Relaxed structures from a DFT study of the midpoint of the slip by 1/6[11-2] on (111) in a random fcc Cu0.75Pd0.25 alloy

They can include metastable forms and reference structures, such as a clean host or a free molecule. Learned potentials proposed many of the starting structures, and made any amorphous part.

The alloy (54 Cu and 18 Pd atoms), relaxed in r2SCAN with the slip held at 50% of its length:
72
Lattice="7.7939 -4.4998 0 0 8.9997 0 -0.6495 0.375 12.7812" pbc="T T T"
Cu 5.864 1.164 1.139
Cu 7.116 3.371 1.096
Pd 4.586 -1.105 1.212
Pd 0.616 1.095 1.159
Cu 3.3 1.178 1.248
Pd 2.002 3.413 1.187
Cu 4.604 3.42 1.212
Cu 0.661 5.601 1.239
Cu 5.814 5.605 1.232
Cu 7.153 -1.09 1.272
Cu 3.263 5.628 1.25
Cu 1.896 7.802 1.281
Pd 7.173 1.917 3.225
Cu 7.132 -2.591 3.338
Cu 5.838 -0.388 3.336
Cu 0.591 -0.301 3.326
Cu 0.681 4.099 3.334
Cu 5.864 4.195 3.327
Cu 1.983 6.303 3.321
Cu 4.584 6.34 3.341
Pd 3.157 -0.377 3.352
Cu 1.9 1.914 3.366
Pd 4.516 1.953 3.354
Cu 3.259 4.174 3.37
Cu 7.132 -4.07 5.429
Cu 5.883 -1.932 5.426
Pd 7.146 0.322 5.41
Cu 0.69 2.591 5.429
Pd 0.679 7.181 5.431
Cu 1.942 0.431 5.469
Cu 4.516 0.38 5.467
Cu 3.234 2.637 5.486
Cu 5.824 2.667 5.463
Cu 1.98 4.827 5.459
Cu 4.576 4.809 5.455
Pd 3.335 7.055 5.507
Cu 0.694 1.1 7.529
Cu 3.203 1.145 7.516
Cu 1.985 3.423 7.53
Cu 4.568 -1.168 7.583
Pd 7.208 -1.22 7.599
Cu 1.956 -1.126 7.567
Pd 5.756 1.139 7.599
Cu 4.481 3.406 7.593
Pd 7.12 3.452 7.617
Cu 0.676 5.634 7.586
Cu 3.237 5.6 7.615
Cu 5.776 5.617 7.551
Pd 3.23 -0.383 9.624
Pd 1.91 1.978 9.645
Cu 1.926 6.364 9.64
Cu 7.107 -2.722 9.701
Cu 4.519 1.929 9.73
Cu 7.128 1.88 9.703
Cu 5.798 4.108 9.71
Cu 0.68 4.222 9.707
Cu 3.266 4.182 9.706
Cu 4.583 6.308 9.656
Cu 0.63 8.628 9.701
Pd 5.902 -0.423 9.821
Cu 0.594 2.677 11.737
Cu 1.97 4.831 11.749
Cu 7.093 4.843 11.731
Cu 4.55 0.418 11.811
Cu 5.797 2.593 11.765
Cu 4.606 4.793 11.821
Pd 3.33 6.99 11.774
Pd 0.586 7.065 11.825
Cu 5.913 -1.94 11.916
Cu 7.135 0.336 11.914
Pd 1.921 0.427 11.912
Cu 3.257 2.669 11.856

The alloy (54 Cu and 18 Pd atoms), relaxed in r2SCAN with the slip held at 50% of its length:
72
Lattice="7.7939 -4.4998 0 0 8.9997 0 0 -0.75 12.7839" pbc="T T T"
Cu 6.489 0.804 1.003
Cu 1.365 5.267 1.043
Cu 2.557 -1.541 1.097
Pd 5.275 -1.455 1.12
Cu 3.887 0.765 1.113
Cu 7.744 2.94 1.148
Cu 6.472 -3.803 1.186
Pd 1.222 0.719 1.246
Cu 5.231 2.99 1.189
Cu 0.027 3.067 1.186
Pd 2.652 3.058 1.172
Cu 3.951 5.273 1.162
Pd 0.04 5.271 3.143
Pd 3.794 -1.529 3.303
Cu 6.484 -1.55 3.344
Pd 5.18 0.822 3.279
Cu 1.315 2.941 3.342
Cu 6.514 3.089 3.345
Cu 2.62 5.157 3.251
Cu 5.216 5.219 3.321
Cu 1.242 7.642 3.265
Cu 7.747 -3.7 3.423
Cu 2.597 0.822 3.384
Cu 3.928 3.053 3.401
Pd 7.793 -0.802 5.393
Cu 2.595 -0.699 5.44
Cu 5.156 -0.745 5.422
Cu 1.354 1.466 5.444
Cu 6.473 1.532 5.423
Cu 2.627 3.705 5.444
Cu 7.788 3.803 5.441
Pd 1.315 6.064 5.362
Cu 6.517 -3.058 5.458
Cu 3.911 1.515 5.469
Cu 5.235 3.69 5.475
Pd 3.967 5.927 5.478
Cu 1.343 -0.029 7.519
Cu 3.843 0.03 7.484
Cu 2.644 2.311 7.515
Cu 2.591 6.744 7.524
Cu 5.217 -2.302 7.551
Pd 6.39 0.007 7.566
Pd 0.072 2.158 7.602
Cu 5.138 2.285 7.593
Pd 7.763 2.313 7.59
Cu 1.323 4.512 7.554
Cu 3.894 4.482 7.601
Cu 6.439 4.49 7.574
Pd 3.877 -1.509 9.566
Pd 2.559 0.872 9.626
Cu 2.577 5.23 9.609
Cu 7.771 -3.847 9.731
Cu 7.759 0.743 9.664
Cu 5.179 0.803 9.711
Cu 6.465 2.988 9.734
Cu 1.327 3.094 9.71
Cu 3.924 3.062 9.698
Cu 5.231 5.179 9.659
Cu 1.266 7.511 9.665
Pd 6.539 -1.553 9.794
Pd 1.219 5.95 11.744
Pd 2.588 -0.7 11.807
Cu 5.196 -0.705 11.793
Cu 1.262 1.531 11.819
Cu 3.94 1.536 11.801
Cu 6.445 1.494 11.782
Cu 2.613 3.696 11.757
Cu 5.228 3.681 11.841
Cu 7.746 3.722 11.824
Pd 3.947 5.898 11.753
Cu 6.566 -3.098 11.855
Cu 0.003 3.697 11.856

The alloy (54 Cu and 18 Pd atoms), relaxed in r2SCAN with the slip held at 50% of its length:
72
Lattice="7.7939 -4.4998 0 0 8.9997 0 0.6495 0.375 12.7771" pbc="T T T"
Pd 5.276 -1.475 1.145
Cu 3.93 0.775 1.111
Cu 6.52 0.791 1.096
Pd 2.661 3.033 1.125
Cu 5.243 3.015 1.103
Cu 7.734 3.01 1.071
Cu 1.327 5.233 1.101
Cu 6.459 5.217 1.127
Cu 2.549 7.443 1.128
Cu 7.814 -1.452 1.168
Pd 1.215 0.753 1.155
Cu 3.94 5.242 1.151
Pd 3.777 -0.765 3.237
Pd 7.865 1.558 3.166
Cu 1.334 3.717 3.227
Cu 6.505 3.824 3.224
Cu 2.649 5.908 3.191
Cu 5.225 5.969 3.241
Cu 1.217 8.331 3.215
Cu 7.744 -2.95 3.269
Cu 6.529 -0.741 3.329
Cu 2.537 1.527 3.288
Pd 5.163 1.565 3.269
Cu 3.927 3.795 3.295
Pd 1.948 7.156 5.326
Cu 7.196 -1.948 5.443
Cu 0.647 0.418 5.389
Cu 3.268 0.435 5.441
Cu 5.814 0.385 5.448
Cu 2.013 2.598 5.418
Cu 7.07 2.642 5.395
Pd 0.64 4.785 5.392
Cu 5.867 4.822 5.425
Cu 3.284 4.854 5.44
Pd 4.65 -1.908 5.465
Cu 4.541 2.658 5.485
Cu 7.084 -3.393 7.538
Cu 3.238 -1.136 7.504
Cu 1.987 1.09 7.493
Cu 4.496 1.157 7.487
Cu 3.286 3.447 7.507
Cu 1.966 5.637 7.543
Cu 5.881 -1.178 7.553
Pd 7.049 1.135 7.57
Pd 0.727 3.275 7.601
Cu 5.784 3.415 7.571
Cu 4.542 5.618 7.58
Pd 0.618 7.935 7.556
Cu 5.879 -2.693 9.643
Cu 1.917 -0.375 9.647
Pd 4.534 -0.387 9.557
Pd 3.2 1.989 9.604
Cu 3.231 6.36 9.601
Cu 0.618 1.772 9.701
Cu 5.828 1.926 9.698
Cu 7.11 4.105 9.698
Cu 1.977 4.228 9.697
Cu 4.565 4.187 9.672
Cu 0.626 6.38 9.659
Pd 7.194 -0.419 9.792
Cu 3.254 4.828 11.747
Cu 8.391 -4.151 11.764
Cu 7.208 -1.962 11.835
Pd 3.254 0.417 11.792
Cu 5.861 0.416 11.812
Cu 7.099 2.6 11.771
Cu 1.902 2.669 11.766
Cu 4.589 2.657 11.762
Cu 5.871 4.807 11.788
Pd 4.6 7.025 11.758
Pd 1.879 7.063 11.757
Cu 0.641 4.832 11.867

The alloy (54 Cu and 18 Pd atoms), relaxed in r2SCAN with the slip held at 50% of its length:
72
Lattice="7.7939 -4.4998 0 0 8.9997 0 -0.6495 0.375 12.7772" pbc="T T T"
Cu 6.513 0.793 1.037
Pd 5.265 -1.478 1.114
Cu 3.918 0.768 1.081
Pd 2.662 3.029 1.137
Cu 5.244 3.034 1.06
Cu 7.737 3.012 1.056
Cu 1.339 5.226 1.087
Cu 6.466 5.233 1.107
Cu 2.544 7.435 1.128
Pd 1.224 0.738 1.184
Cu 0.026 3.048 1.152
Cu 3.936 5.247 1.153
Pd 0.049 6.015 3.116
Pd 3.792 -0.762 3.229
Cu 6.497 -0.755 3.241
Pd 5.15 1.57 3.188
Cu 6.512 3.822 3.188
Cu 2.626 5.936 3.224
Cu 5.237 5.974 3.234
Cu 1.246 -0.71 3.259
Cu 2.548 1.541 3.318
Cu -0.025 1.565 3.266
Cu 1.331 3.734 3.259
Cu 3.923 3.81 3.28
Cu 6.532 -2.309 5.331
Cu 5.147 -0.014 5.309
Cu 0.002 0.071 5.271
Cu 6.47 2.283 5.259
Cu 5.266 4.425 5.344
Cu 2.58 0.054 5.394
Cu 1.33 2.244 5.384
Cu 3.905 2.26 5.386
Pd -0.014 4.467 5.352
Cu 2.647 4.45 5.362
Pd 3.986 6.659 5.411
Pd 1.29 6.807 5.4
Cu 1.992 -1.128 7.545
Cu 4.554 -1.145 7.539
Cu 0.714 1.07 7.474
Pd 5.775 1.137 7.458
Cu 3.202 1.18 7.487
Cu 1.977 3.433 7.495
Cu 4.473 3.434 7.536
Pd 7.146 3.431 7.467
Cu 5.752 5.612 7.51
Pd 7.202 -1.26 7.595
Cu 0.668 5.614 7.604
Cu 3.201 5.624 7.595
Pd 3.238 -0.373 9.577
Cu 4.54 1.93 9.642
Cu 7.114 1.888 9.62
Pd 1.893 1.984 9.605
Cu 5.824 4.103 9.644
Cu 4.58 6.314 9.626
Cu 1.935 6.353 9.62
Cu 0.61 8.615 9.626
Cu 7.107 -2.733 9.693
Cu 0.675 4.21 9.703
Cu 3.269 4.177 9.663
Pd 5.895 -0.395 9.752
Cu 5.799 2.609 11.727
Cu 3.291 2.654 11.744
Cu 1.961 4.818 11.749
Pd 0.571 7.057 11.742
Cu 5.908 -1.946 11.802
Cu 7.142 0.327 11.839
Pd 1.941 0.409 11.791
Cu 4.561 0.423 11.781
Cu 0.606 2.659 11.778
Cu 4.582 4.815 11.756
Cu 7.093 4.854 11.754
Pd 3.295 7.021 11.75

The alloy (54 Cu and 18 Pd atoms), relaxed in r2SCAN with the slip held at 50% of its length:
72
Lattice="7.7939 -4.4998 0 0 8.9997 0 0 -0.75 12.7852" pbc="T T T"
Cu 6.504 0.788 1.031
Cu 7.733 3.021 1.045
Cu 6.473 -3.771 1.088
Pd 5.269 -1.49 1.075
Pd 1.234 0.739 1.14
Cu 3.932 0.777 1.069
Cu 0.024 3.039 1.114
Pd 2.656 3.034 1.115
Cu 5.24 3.033 1.079
Cu 1.325 5.226 1.074
Cu 3.932 5.248 1.131
Cu 2.553 7.441 1.102
Pd 0.034 6.023 3.101
Cu 5.234 -3.034 3.209
Cu 7.771 -2.949 3.239
Pd 3.812 -0.756 3.193
Cu 6.494 -0.761 3.203
Cu 1.245 -0.694 3.229
Pd 5.157 1.579 3.22
Cu 1.33 3.731 3.223
Cu 6.507 3.821 3.209
Cu 2.625 5.931 3.188
Cu 2.563 1.54 3.27
Cu 3.907 3.807 3.28
Cu 7.778 -4.442 5.299
Cu 6.528 -2.297 5.29
Pd 7.792 -0.052 5.293
Cu 5.173 0.01 5.328
Cu 2.609 0.05 5.329
Cu 1.357 2.228 5.305
Cu 6.469 2.291 5.349
Cu 5.226 4.437 5.344
Pd 1.306 6.804 5.319
Pd 3.968 -2.326 5.36
Cu 3.896 2.258 5.404
Cu 2.629 4.437 5.388
Cu 1.339 0.732 7.338
Cu 6.412 -3.719 7.406
Cu 2.575 -1.485 7.412
Cu 5.226 -1.527 7.392
Cu 3.879 0.71 7.408
Pd 6.417 0.762 7.508
Pd 0.084 2.905 7.461
Cu 2.646 2.979 7.52
Cu 5.136 3.043 7.498
Pd 7.744 3.115 7.521
Cu 3.879 5.229 7.505
Cu 1.322 5.257 7.484
Pd 3.88 -1.542 9.514
Cu 7.767 -3.81 9.559
Cu 7.791 0.781 9.636
Pd 2.548 0.875 9.561
Cu 2.586 5.202 9.603
Cu 5.247 5.162 9.604
Cu 1.279 7.484 9.645
Pd 6.522 -1.5 9.702
Cu 5.158 0.799 9.702
Cu 6.46 2.956 9.707
Cu 1.315 3.101 9.71
Cu 3.921 3.064 9.683
Cu 1.253 1.53 11.742
Cu 7.754 3.748 11.721
Pd 3.949 5.888 11.721
Cu 6.56 -3.072 11.751
Cu 7.775 -0.797 11.821
Pd 2.613 -0.71 11.759
Cu 5.208 -0.717 11.767
Cu 3.933 1.535 11.754
Cu 6.448 1.481 11.756
Cu 2.599 3.696 11.751
Cu 5.229 3.686 11.782
Pd 1.227 5.935 11.752

The alloy (54 Cu and 18 Pd atoms), relaxed in r2SCAN with the slip held at 50% of its length:
72
Lattice="7.7939 -4.4998 0 0 8.9997 0 0.6495 0.375 12.7819" pbc="T T T"
Cu 6.516 0.785 1.019
Cu 5.245 3.033 1.05
Cu 7.745 3.007 1.03
Cu 1.318 5.224 1.024
Pd 5.26 -1.485 1.086
Cu 7.819 -1.453 1.124
Pd 1.233 0.741 1.146
Cu 3.925 0.788 1.062
Pd 2.662 3.046 1.086
Cu 6.47 5.213 1.105
Cu 3.933 5.25 1.097
Cu 2.541 7.434 1.074
Pd 7.837 1.508 3.084
Cu 2.633 5.937 3.149
Cu 7.766 -2.951 3.249
Cu 6.486 -0.765 3.211
Pd 3.795 -0.744 3.185
Pd 5.162 1.576 3.193
Cu 1.331 3.729 3.205
Cu 3.922 3.812 3.236
Cu 6.513 3.812 3.202
Cu 5.234 5.968 3.204
Cu 1.237 8.303 3.221
Cu 2.557 1.552 3.258
Cu 6.53 -2.308 5.317
Pd 7.793 -0.064 5.293
Cu 5.165 0.016 5.328
Cu 2.593 0.054 5.329
Cu 1.341 2.218 5.312
Cu 3.892 2.271 5.343
Cu 6.472 2.279 5.322
Cu 5.231 4.439 5.323
Cu 2.631 4.459 5.311
Cu 7.781 4.547 5.308
Pd 3.981 6.693 5.346
Pd 1.322 6.793 5.295
Cu 5.23 -1.542 7.43
Cu 1.333 0.72 7.385
Cu 3.851 0.787 7.369
Cu 2.634 3.054 7.383
Cu 3.886 5.227 7.444
Cu 6.431 5.238 7.428
Cu 2.596 7.5 7.404
Pd 7.863 -1.594 7.5
Pd 6.411 0.761 7.49
Cu 5.137 3.028 7.452
Pd 7.76 3.065 7.486
Cu 1.322 5.258 7.462
Pd 3.868 -0.77 9.434
Pd 2.52 1.6 9.496
Cu 3.915 3.785 9.527
Cu 5.192 5.923 9.492
Cu 2.619 5.979 9.483
Cu 1.258 8.281 9.548
Cu 7.716 -3.102 9.608
Cu 5.18 1.538 9.615
Cu 7.837 1.537 9.633
Cu 6.438 3.724 9.6
Cu 1.365 3.857 9.596
Pd 6.565 -0.781 9.728
Pd 4.61 -1.972 11.704
Cu 0.621 0.347 11.738
Cu 7.087 2.62 11.739
Cu 4.581 2.683 11.7
Cu 3.223 4.818 11.665
Cu 5.878 4.828 11.736
Pd 1.86 7.04 11.682
Cu 7.245 -1.978 11.835
Cu 8.375 0.292 11.757
Pd 3.28 0.418 11.755
Cu 5.859 0.448 11.794
Cu 1.929 2.659 11.763

The alloy (54 Cu and 18 Pd atoms), relaxed in r2SCAN with the slip held at 50% of its length:
72
Lattice="7.7947 -4.5003 0 0 9.0005 0 -0.6496 0.375 12.7779" pbc="T T T"
Pd 1.942 -1.025 1.141
Pd 1.933 3.288 1.125
Cu 7.068 -1.14 1.197
Cu 0.546 1.147 1.199
Cu 3.324 1.124 1.173
Cu 4.595 3.375 1.171
Pd 0.54 5.647 1.164
Cu 3.243 5.594 1.238
Cu 5.807 5.634 1.182
Cu 4.572 -1.099 1.319
Cu 5.811 1.175 1.335
Cu 7.099 3.467 1.291
Cu 7.19 -2.611 3.305
Cu 0.611 -0.313 3.345
Cu 3.227 -0.323 3.31
Cu 5.931 -0.344 3.307
Cu 1.934 1.818 3.295
Cu 4.557 1.863 3.314
Cu 0.642 4.097 3.317
Pd 3.281 4.088 3.317
Cu 5.881 4.14 3.347
Pd 4.62 -2.572 3.369
Cu 7.085 1.91 3.365
Pd 1.91 6.413 3.372
Cu 5.884 -1.925 5.447
Pd 4.581 0.285 5.39
Cu 7.19 0.345 5.387
Cu 1.917 0.371 5.426
Cu 0.649 2.593 5.375
Cu 5.815 2.698 5.426
Cu 7.117 -4.074 5.453
Pd 3.224 2.632 5.484
Cu 1.925 4.866 5.489
Cu 4.561 4.896 5.504
Cu 3.232 7.092 5.519
Pd 0.572 7.164 5.53
Pd 7.171 -1.199 7.491
Cu 3.27 5.585 7.548
Cu 4.514 -1.213 7.58
Cu 0.639 1.081 7.552
Pd 5.923 1.225 7.555
Cu 1.979 3.384 7.586
Cu 4.56 3.427 7.609
Cu 7.147 3.459 7.635
Cu 0.698 5.609 7.563
Cu 5.828 5.59 7.583
Cu 1.946 7.875 7.571
Pd 3.215 1.083 7.657
Pd 1.99 6.397 9.638
Cu 7.143 -2.712 9.682
Cu 3.221 -0.373 9.741
Pd 5.787 -0.425 9.715
Cu 0.639 -0.35 9.685
Cu 1.946 1.846 9.713
Cu 4.539 1.918 9.732
Cu 7.156 1.902 9.711
Pd 0.702 4.066 9.716
Cu 3.308 4.098 9.693
Cu 5.859 4.12 9.686
Cu 4.58 6.299 9.682
Cu 1.918 0.431 11.732
Cu 0.664 7.135 11.739
Cu 7.185 -4.119 11.82
Cu 5.907 -1.942 11.828
Cu 7.171 0.308 11.801
Cu 0.613 2.543 11.762
Cu 3.176 2.692 11.799
Cu 1.963 4.883 11.804
Cu 4.567 4.875 11.789
Pd 4.507 0.432 11.936
Pd 5.879 2.689 11.867
Pd 3.282 7.094 11.901

The alloy (54 Cu and 18 Pd atoms), relaxed in r2SCAN with the slip held at 50% of its length:
72
Lattice="7.7947 -4.5003 0 0 9.0005 0 0 -0.75 12.7856" pbc="T T T"
Cu 6.503 -3.754 1.043
Pd 2.552 2.961 1.048
Cu 7.724 -1.531 1.104
Cu 1.233 0.779 1.113
Cu 5.238 3.03 1.106
Cu 3.911 5.186 1.096
Pd 1.168 5.286 1.055
Cu 5.217 -1.544 1.234
Pd 2.592 -1.4 1.228
Cu 3.92 0.817 1.222
Cu 6.444 0.761 1.232
Cu 7.771 3.095 1.192
Cu 6.577 -1.447 3.292
Cu 2.559 0.703 3.285
Cu 5.219 0.707 3.337
Cu 0.036 0.755 3.273
Cu 1.276 2.987 3.301
Pd 3.943 2.954 3.284
Cu 6.53 2.99 3.327
Pd 2.57 5.301 3.305
Pd 5.278 5.327 3.27
Cu 3.897 -1.442 3.376
Cu 7.746 0.771 3.353
Cu 1.237 7.559 3.389
Cu 6.52 -3.056 5.403
Pd 5.242 -0.841 5.421
Cu 2.566 -0.748 5.442
Cu 1.287 1.469 5.354
Cu 6.471 1.574 5.416
Cu 0.045 3.72 5.377
Cu 7.76 3.8 5.45
Pd 3.869 1.511 5.472
Cu 2.577 3.744 5.45
Cu 5.207 3.782 5.454
Pd 1.236 6.029 5.512
Cu 3.888 5.96 5.481
Pd 0.012 2.171 7.463
Cu 1.354 4.473 7.537
Cu 3.914 4.454 7.516
Cu 5.152 -2.346 7.565
Cu 1.291 -0.04 7.551
Pd 6.585 0.112 7.551
Cu 2.618 2.255 7.569
Cu 5.213 2.307 7.582
Cu 6.473 4.462 7.552
Cu 0.018 6.838 7.62
Cu 2.602 6.751 7.557
Pd 3.865 -0.03 7.664
Cu 5.23 5.163 9.648
Pd 2.63 5.268 9.618
Cu 7.788 -3.829 9.664
Cu 3.855 -1.488 9.745
Pd 6.429 -1.55 9.686
Cu 2.589 0.712 9.741
Cu 5.206 0.793 9.716
Pd 1.338 2.935 9.695
Cu 3.953 2.965 9.662
Cu 6.516 2.997 9.659
Cu 0.037 5.285 9.691
Cu 1.299 7.535 9.692
Cu 6.522 -3.049 11.803
Cu 7.779 -0.791 11.777
Cu 2.563 -0.696 11.827
Cu 1.241 1.454 11.775
Cu 3.883 1.53 11.752
Pd 6.571 1.549 11.824
Cu 2.605 3.727 11.766
Cu 5.211 3.725 11.762
Pd 3.935 5.94 11.835
Cu 1.332 6.066 11.774
Cu 0.027 8.286 11.781
Pd 5.161 -0.719 11.916

The alloy (54 Cu and 18 Pd atoms), relaxed in r2SCAN with the slip held at 50% of its length:
72
Lattice="7.7947 -4.5003 0 0 9.0005 0 0.6496 0.375 12.7814" pbc="T T T"
Cu 7.729 -1.536 1.066
Cu 1.212 0.755 1.115
Pd 2.563 2.919 1.051
Cu 5.212 3.022 1.118
Cu 3.91 5.236 1.13
Cu 6.476 5.247 1.084
Pd 1.203 5.268 1.073
Cu 5.227 -1.484 1.151
Pd 2.595 -1.379 1.18
Cu 3.93 0.783 1.186
Cu 6.462 0.784 1.159
Cu 7.756 3.069 1.183
Cu 6.583 -0.712 3.125
Cu 7.858 -2.998 3.193
Cu 2.585 1.425 3.238
Cu 5.22 1.518 3.187
Cu 1.253 3.706 3.202
Pd 3.887 3.718 3.233
Cu 3.958 -0.683 3.327
Cu 7.724 1.537 3.263
Cu 6.515 3.772 3.251
Pd 2.544 6.012 3.318
Pd 5.295 6.07 3.282
Cu 1.241 8.302 3.293
Cu 7.111 -1.95 5.306
Pd 5.855 0.273 5.318
Cu 1.954 2.603 5.316
Cu 0.696 4.851 5.317
Cu 0.624 0.444 5.435
Cu 3.209 0.391 5.443
Cu 7.15 2.705 5.39
Cu 4.497 -1.929 5.499
Pd 4.57 2.635 5.479
Cu 3.242 4.857 5.513
Cu 5.859 4.878 5.481
Pd 1.897 7.186 5.543
Pd 0.657 3.294 7.4
Cu 7.124 -3.401 7.539
Cu 5.81 -1.213 7.517
Cu 1.942 1.089 7.544
Pd 7.225 1.225 7.486
Cu 1.992 5.596 7.54
Cu 4.567 5.584 7.539
Cu 3.247 -1.119 7.58
Pd 4.525 1.082 7.644
Cu 3.275 3.365 7.564
Cu 5.873 3.433 7.594
Cu 0.654 7.971 7.625
Cu 5.879 -2.704 9.633
Pd 7.09 -0.426 9.639
Cu 0.649 1.8 9.644
Pd 3.264 6.385 9.623
Cu 4.507 -0.377 9.719
Cu 1.943 -0.341 9.692
Cu 3.249 1.832 9.721
Cu 5.864 1.923 9.677
Pd 1.987 4.049 9.676
Cu 4.604 4.094 9.665
Cu 7.165 4.142 9.658
Cu 0.67 6.407 9.661
Cu 4.535 2.653 11.736
Pd 4.587 -1.94 11.813
Cu 7.176 -1.926 11.778
Cu 0.669 0.414 11.787
Cu 3.209 0.43 11.8
Pd 5.816 0.411 11.848
Cu 1.899 2.573 11.762
Pd 7.207 2.687 11.799
Cu 0.647 4.842 11.761
Cu 3.259 4.84 11.771
Cu 5.857 4.857 11.776
Cu 1.971 7.18 11.771

The alloy (54 Cu and 18 Pd atoms), relaxed in r2SCAN with the slip held at 50% of its length:
72
Lattice="7.7947 -4.5003 0 0 9.0005 0 -0.6496 0.375 12.7876" pbc="T T T"
Cu 5.228 -1.475 1.129
Cu 7.726 -1.527 1.094
Pd 2.584 -1.382 1.113
Cu 1.211 0.766 1.111
Pd 2.564 2.931 1.061
Cu 5.224 3.006 1.098
Cu 3.915 5.225 1.087
Cu 6.486 5.242 1.058
Pd 1.201 5.263 1.056
Cu -0.033 7.564 1.145
Cu 3.917 0.794 1.178
Cu 6.457 0.778 1.163
Pd 5.274 -2.943 3.21
Cu 1.252 -0.691 3.25
Cu 3.886 -0.701 3.23
Cu 6.561 -0.709 3.177
Cu 0.052 1.52 3.206
Cu 5.216 1.481 3.216
Cu 1.279 3.719 3.238
Pd 3.942 3.716 3.216
Cu 6.539 3.766 3.212
Cu -0.056 6.029 3.226
Cu 2.564 1.459 3.253
Pd 2.565 6.02 3.27
Cu 6.541 -2.321 5.289
Pd 5.23 -0.105 5.314
Cu 2.559 -0.001 5.335
Cu -0.027 0.051 5.325
Cu 6.477 2.308 5.269
Cu 0.035 4.493 5.269
Cu 1.259 2.246 5.371
Pd 3.874 2.269 5.402
Cu 2.568 4.495 5.386
Cu 5.217 4.514 5.388
Cu 3.906 6.7 5.403
Pd 1.232 6.794 5.423
Pd 7.171 -1.193 7.422
Cu 0.626 1.081 7.538
Pd 5.896 1.245 7.518
Cu 2.001 3.37 7.515
Cu 7.201 3.419 7.485
Cu 0.694 5.574 7.531
Cu 3.27 5.594 7.508
Cu 5.847 5.598 7.514
Cu 4.493 -1.201 7.563
Cu 1.945 -1.115 7.562
Pd 3.188 1.085 7.629
Cu 4.56 3.451 7.577
Cu 7.173 1.908 9.643
Cu 3.304 4.098 9.646
Cu 5.885 4.122 9.601
Cu 4.591 6.284 9.617
Pd 1.971 6.388 9.6
Cu 7.142 -2.696 9.65
Cu 3.201 -0.364 9.713
Pd 5.793 -0.422 9.658
Cu 0.634 -0.347 9.653
Cu 1.937 1.838 9.715
Cu 4.542 1.925 9.674
Pd 0.697 4.052 9.678
Cu 3.226 2.661 11.732
Cu 4.57 4.849 11.749
Cu 0.671 7.169 11.738
Cu 7.169 -4.091 11.765
Cu 5.883 -1.924 11.786
Cu 7.138 0.34 11.762
Cu 1.901 0.435 11.773
Cu 0.597 2.582 11.774
Pd 5.908 2.682 11.774
Cu 1.964 4.842 11.764
Pd 3.3 7.056 11.785
Pd 4.505 0.42 11.851

The alloy (54 Cu and 18 Pd atoms), relaxed in r2SCAN with the slip held at 50% of its length:
72
Lattice="7.7947 -4.5003 0 0 9.0005 0 0 -0.75 12.7805" pbc="T T T"
Cu 6.485 -3.761 1.042
Pd 2.562 2.938 1.045
Pd 1.19 5.264 1.041
Cu 5.227 -1.486 1.103
Cu 7.721 -1.533 1.074
Pd 2.591 -1.387 1.098
Cu 1.218 0.765 1.101
Cu 5.223 3.016 1.102
Cu 3.91 5.233 1.059
Cu 3.925 0.795 1.158
Cu 6.452 0.771 1.159
Cu 7.768 3.07 1.162
Pd 5.269 -2.944 3.192
Cu 3.896 -0.7 3.212
Cu 6.557 -0.714 3.16
Cu 2.584 1.447 3.217
Cu 0.043 1.511 3.185
Cu 5.227 1.496 3.207
Cu 7.73 1.53 3.233
Cu 1.27 3.723 3.211
Pd 3.933 3.718 3.211
Cu 6.542 3.764 3.231
Cu 1.262 -0.686 3.251
Pd 2.555 6.021 3.251
Cu 1.305 2.204 5.249
Cu 7.774 -4.447 5.339
Cu 6.525 -2.296 5.287
Pd 5.234 -0.075 5.286
Cu 2.575 -0.015 5.346
Cu 6.47 2.311 5.333
Cu 0.022 4.484 5.257
Cu 3.878 -2.278 5.364
Pd 3.881 2.254 5.393
Cu 2.558 4.482 5.365
Cu 5.222 4.526 5.357
Pd 1.222 6.791 5.41
Pd 0.047 2.938 7.319
Cu 6.496 -3.757 7.435
Cu 5.16 -1.592 7.399
Cu 1.311 5.22 7.417
Cu 3.934 5.227 7.363
Cu 2.585 -1.584 7.509
Cu 1.302 0.701 7.466
Pd 6.55 0.84 7.512
Cu 2.644 3.04 7.47
Cu 5.219 3.086 7.497
Cu 0.001 7.601 7.515
Pd 3.849 0.685 7.593
Pd 2.639 5.289 9.528
Cu 7.78 -3.838 9.609
Pd 6.437 -1.539 9.59
Cu 3.869 -1.409 9.607
Cu 3.947 2.948 9.636
Cu 6.518 2.977 9.625
Cu 5.235 5.151 9.564
Cu 2.556 0.698 9.74
Cu 5.212 0.806 9.72
Pd 1.345 2.919 9.656
Cu 0.049 5.257 9.68
Cu 1.283 7.525 9.663
Cu 6.527 -3.048 11.741
Cu 7.781 -0.798 11.74
Cu 3.875 1.535 11.735
Cu 2.608 3.731 11.73
Cu 5.211 3.729 11.729
Pd 3.947 5.945 11.725
Cu 1.333 6.039 11.722
Cu 2.558 -0.697 11.762
Pd 5.163 -0.714 11.824
Cu 1.236 1.457 11.761
Pd 6.568 1.558 11.801
Cu 0.025 8.285 11.758
